Relaxed crystal structures

CuCrS2 (R3m), relaxed in PBE:
{"group": "R3m", "cell": {"a": 3.488, "c": 18.509}, "sites": [["Cr", "3a", 0, 0, 0], ["Cu", "3a", 0, 0, 0.1462], ["S", "3a", 0, 0, 0.2654], ["S", "3a", 0, 0, 0.7442]]}

Cu2B3PS4 (I-4m2), relaxed in PBE:
{"group": "I-4m2", "cell": {"a": 3.252, "c": 26.214}, "sites": [["B", "2a", 0, 0, 0], ["B", "4e", 0, 0, 0.207], ["Cu", "4e", 0, 0, 0.6032], ["P", "2c", 0, 0.5, 0.25], ["S", "4f", 0, 0.5, 0.0429], ["S", "4f", 0, 0.5, 0.6639]]}

CuBS2 (P-4m2), relaxed in PBE:
{"group": "P-4m2", "cell": {"a": 3.257, "c": 5.405}, "sites": [["B", "1a", 0, 0, 0], ["Cu", "1c", 0.5, 0.5, 0.5], ["S", "2g", 0, 0.5, 0.2077]]}

Cu2B2S3 (C2/m), relaxed in PBE:
{"group": "C2/m", "cell": {"a": 5.597, "b": 9.719, "c": 7.728, "beta": 104.85}, "sites": [["Cu", "2a", 0, 0, 0], ["Cu", "2d", 0, 0.5, 0.5], ["Cu", "4h", 0, 0.1956, 0.5], ["B", "8j", 0.0389, 0.3334, 0.1149], ["S", "4i", 0.4241, 0, 0.2064], ["S", "8j", 0.8946, 0.1782, 0.2085]]}

CuSiNS (Pca21), relaxed in PBE:
{"group": "Pca2_1", "cell": {"a": 5.69, "b": 8.105, "c": 5.021}, "sites": [["Si", "4a", 0.1017, 0.0773, 0], ["N", "4a", 0.1298, 0.0289, 0.3409], ["S", "4a", 1.0363, 0.3359, 0.9355], ["Cu", "4a", 0.7833, 0.4372, 0.6325]]}

CuSiNS (Pca21), relaxed in PBE:
{"group": "Pca2_1", "cell": {"a": 5.674, "b": 8.699, "c": 5.019}, "sites": [["Si", "4a", 0.1019, 0.0739, 0], ["N", "4a", 0.1307, 0.0243, 0.3399], ["S", "4a", 1.0593, 0.3207, 0.9607], ["Cu", "4a", 0.7571, 0.3326, 0.6994]]}

CuBS (R3m), relaxed in PBE:
{"group": "R3m", "cell": {"a": 3.024, "c": 15.264}, "sites": [["Cu", "3a", 0, 0, 0], ["B", "3a", 0, 0, 0.1308], ["S", "3a", 0, 0, 0.8524]]}
